Relaxed structures from a DFT study of the aqueous oxidation of the Ge-H bond of Ge(SiH3)2F-H (a cluster model of SiGe) by HO2⁻; 3 further explicit waters, multistep oxidation

They can include metastable forms and fragments. Learned potentials proposed many of the starting structures.

The reactants' complex (1 F, 1 Ge, 14 H, 5 O and 2 Si atoms, charge -1, singlet), relaxed in B3LYP-D4 in a continuum of water:
23
pbc="F F F"
F -2.808 2.296 -0.11
Ge -1.278 1.228 -0.194
Si 0.423 2.768 0.48
Si -1.449 0.57 -2.491
H -1.682 0.178 0.852
O 0.699 -1.462 0.627
O 0.877 -0.201 -0.081
O 3.115 -2.508 0.769
O -1.394 -2.573 -0.529
O 0.515 -0.572 3.124
H 1.528 2.768 -0.51
H 0.958 2.386 1.812
H -0.139 4.142 0.565
H -0.269 -0.225 -2.913
H -2.686 -0.224 -2.703
H -1.525 1.799 -3.325
H 1.201 -0.475 -0.956
H 2.189 -2.12 0.695
H 3.207 -3.079 -0.007
H -0.605 -2.139 -0.076
H -2.15 -2.028 -0.268
H 0.577 -0.905 2.178
H 0.695 0.377 3.059

The products' complex (1 F, 1 Ge, 14 H, 5 O and 2 Si atoms, charge -1, singlet), relaxed in B3LYP-D4 in a continuum of water:
23
pbc="F F F"
F 1.303 0.507 1.669
Ge -0.219 0.919 0.129
Si 0.207 3.159 0.847
Si -1.408 -0.746 1.365
H 1.925 0.222 -0.481
O 1.103 0.268 -0.995
O -1.95 -1.299 -2.5
O -1.465 1.127 -1.294
O 0.594 -2.312 -1.707
O 2.544 -1.784 1.451
H 1.649 3.471 0.671
H -0.587 4.153 0.073
H -0.146 3.299 2.283
H -0.668 -2.032 1.297
H -2.782 -0.963 0.84
H -1.512 -0.326 2.785
H -1.114 -1.763 -2.28
H -1.173 1.788 -1.941
H -1.818 -0.402 -2.105
H 0.823 -1.388 -1.427
H 0.467 -2.796 -0.878
H 2.062 -0.919 1.546
H 2.166 -2.182 0.652

An intermediate (1 F, 1 Ge, 14 H, 5 O and 2 Si atoms, charge -1, singlet), relaxed in B3LYP-D4 in a continuum of water:
23
pbc="F F F"
F -1.729 -0.101 -1.565
Ge -0.448 0.702 -0.102
Si 1.293 -0.325 -1.379
Si -1.277 2.84 -0.77
H -1.252 -0.111 0.931
O 0.678 1.31 1.454
O 1.776 2.135 0.979
O -1.888 -2.61 -0.829
O -0.011 -3.134 1.235
O 1.641 -1.076 2.266
H 2.625 -0.245 -0.725
H 0.982 -1.756 -1.626
H 1.387 0.356 -2.699
H -2.756 2.885 -0.617
H -0.694 3.946 0.036
H -0.953 3.087 -2.2
H 1.509 3.024 1.268
H -2.769 -2.739 -0.446
H -1.877 -1.663 -1.133
H -0.622 -2.837 0.527
H 0.507 -2.347 1.512
H 2.526 -1.18 1.886
H 1.352 -0.162 1.996

An intermediate (1 F, 1 Ge, 14 H, 5 O and 2 Si atoms, charge -1, singlet), relaxed in B3LYP-D4 in a continuum of water:
23
pbc="F F F"
F -0.457 1.249 1.835
Ge 0.428 -0.585 0.789
Si 1.012 -1.093 3.045
Si -1.869 -0.784 0.177
H 1.286 0.474 0.084
O 0.711 -1.498 -2.73
O 1.515 -0.309 -2.899
O 1.234 -2.04 -0.21
O -0.414 2.964 -0.054
O -0.249 1.681 -2.454
H 1.895 -0.039 3.612
H 1.729 -2.395 3.154
H -0.212 -1.179 3.884
H -2.106 -1.973 -0.689
H -2.696 -0.95 1.402
H -2.353 0.416 -0.551
H 0.872 0.427 -2.698
H 0.912 -1.761 -1.776
H 0.873 -2.9 0.054
H -0.455 2.307 0.71
H -1.243 3.461 -0.007
H -0.115 2.388 -3.103
H -0.299 2.14 -1.574
